Relaxed crystal structures

Mg2PbN (P-3m1), relaxed in r2SCAN:
{"group": "P-3m1", "cell": {"a": 3.431, "c": 13.999}, "sites": [["N", "2d", "1/3", "2/3", 0.1034], ["Mg", "2d", "1/3", "2/3", 0.9357], ["Mg", "2c", 0, 0, 0.2046], ["Pb", "2d", "1/3", "2/3", 0.6119]]}
